Relaxed structures from a DFT study of Cl at the coincidence interface of Rh(111) with N-terminated wurtzite AlN(000-1)

They can include metastable forms and reference structures, such as a clean host or a free molecule. Learned potentials proposed many of the starting structures, and made any amorphous part.

A slab (Al36ClN36Rh84, net moment 10.1 μB), relaxed in r2SCAN with the first 30 atoms held:
157
Lattice="8.0621 4.6547 0 -8.0621 4.6547 0 0 0 36.51" pbc="T T F"
N -0.891 1.541 13.892
N -3.589 3.099 13.892
N 1.785 3.099 13.892
N -6.266 4.657 13.892
N -0.891 4.657 13.892
N 4.484 4.657 13.892
N -3.578 6.196 13.892
N 1.796 6.196 13.892
N -0.902 7.754 13.892
Al -2.676 1.566 14.522
Al 2.699 1.566 14.522
Al -0.02 3.099 14.522
Al 5.354 3.098 14.522
Al -2.675 4.632 14.522
Al 2.699 4.632 14.522
Al 0.012 6.221 14.522
Al 2.667 7.753 14.522
Al 0.012 9.287 14.522
Rh -0.451 0.773 16.915
Rh -4.474 3.101 16.915
Rh -1.79 3.099 16.866
Rh 0.9 3.101 16.915
Rh 3.584 3.099 16.866
Rh -5.821 5.422 16.915
Rh -3.138 5.429 16.915
Rh -0.447 5.422 16.915
Rh 2.237 5.428 16.915
Rh 4.928 5.422 16.915
Rh -1.787 7.756 16.915
Rh 0.897 7.754 16.866
Cl -0.902 4.665 3.809
Al -0.897 4.655 5.943
N -5.378 3.106 6.537
N -0.02 3.136 6.55
N -2.666 4.65 6.544
N -0.008 6.184 6.544
N -2.687 7.755 6.534
N -0.007 0.005 6.671
N 2.685 1.559 6.671
N 2.688 4.662 6.665
N 5.366 6.208 6.665
Al -0.892 1.596 7.043
Al -3.637 3.122 6.994
Al 1.75 3.121 7.043
Al -6.24 4.6 7.006
Al 4.513 4.593 7.002
Al -3.529 6.243 6.995
Al 1.8 6.261 6.993
Al -0.956 7.728 6.995
N -3.573 3.098 8.934
N -6.277 4.664 8.948
N 4.473 4.663 8.948
N -3.592 6.191 8.936
N 1.789 6.193 8.934
N -0.88 7.757 8.936
N -0.895 1.544 8.952
N 1.795 3.098 8.952
N -0.895 4.652 9.066
Al -2.692 1.554 9.504
Al -0.002 3.104 9.493
Al -2.689 4.647 9.482
Al 2.686 4.659 9.504
Al -5.37 6.2 9.505
Al 0.005 6.204 9.482
Al -2.684 7.75 9.461
Al 2.689 7.752 9.461
Al 0.002 9.3 9.505
N -2.685 1.549 11.416
N 0.004 3.091 11.419
N -2.693 4.649 11.416
N 2.688 4.649 11.416
N -5.373 6.205 11.416
N 0.006 6.21 11.416
N -2.688 7.753 11.396
N 2.687 7.754 11.395
N 0.001 9.304 11.416
Al -0.893 1.544 11.979
Al -3.588 3.1 11.972
Al 1.791 3.098 11.979
Al 4.483 4.65 11.971
Al -6.267 4.65 11.972
Al -0.894 4.654 11.957
Al -3.579 6.202 11.971
Al 1.794 6.204 11.972
Al -0.9 7.753 11.972
Rh -3.124 2.305 19.093
Rh -0.442 2.341 19.093
Rh 2.251 2.305 19.093
Rh -7.188 4.647 19.093
Rh -4.48 4.649 19.105
Rh -1.813 4.647 19.093
Rh 0.894 4.649 19.105
Rh 3.562 4.646 19.093
Rh 6.269 4.649 19.105
Rh -3.129 6.995 19.093
Rh -0.437 6.96 19.092
Rh 2.245 6.995 19.093
Rh -1.786 1.545 21.28
Rh 0.893 1.546 21.276
Rh -5.83 3.879 21.281
Rh -3.141 3.865 21.281
Rh -0.455 3.879 21.281
Rh 2.234 3.865 21.28
Rh 4.92 3.879 21.281
Rh -4.474 6.2 21.28
Rh -1.795 6.2 21.276
Rh 0.901 6.2 21.28
Rh 3.58 6.2 21.276
Rh -0.454 8.52 21.28
Rh -0.451 0.77 23.477
Rh -4.482 3.096 23.477
Rh -1.795 3.096 23.478
Rh 0.893 3.096 23.477
Rh 3.58 3.096 23.478
Rh -5.827 5.424 23.477
Rh -3.138 5.425 23.477
Rh -0.452 5.424 23.477
Rh 2.236 5.425 23.477
Rh 4.922 5.424 23.477
Rh -1.794 7.751 23.477
Rh 0.893 7.751 23.478
Rh -3.139 2.321 25.682
Rh -0.451 2.32 25.682
Rh 2.236 2.321 25.682
Rh -7.169 4.648 25.683
Rh -4.482 4.648 25.682
Rh -1.794 4.648 25.683
Rh 0.893 4.648 25.682
Rh 3.581 4.648 25.683
Rh 6.267 4.648 25.682
Rh -3.138 6.975 25.682
Rh -0.451 6.976 25.682
Rh 2.236 6.975 25.682
Rh -1.795 1.545 27.862
Rh 0.892 1.545 27.862
Rh -5.826 3.872 27.862
Rh -3.138 3.873 27.862
Rh -0.451 3.872 27.862
Rh 2.236 3.873 27.862
Rh 4.924 3.872 27.862
Rh -4.483 6.2 27.862
Rh -1.795 6.199 27.862
Rh 0.892 6.2 27.862
Rh 3.58 6.2 27.862
Rh -0.451 8.527 27.862
Rh -0.454 0.767 30.015
Rh -4.485 3.095 30.015
Rh -1.798 3.095 30.015
Rh 0.89 3.095 30.015
Rh 3.577 3.095 30.015
Rh -5.829 5.422 30.014
Rh -3.141 5.422 30.015
Rh -0.454 5.422 30.014
Rh 2.234 5.422 30.015
Rh 4.921 5.422 30.014
Rh -1.798 7.749 30.015
Rh 0.89 7.749 30.015
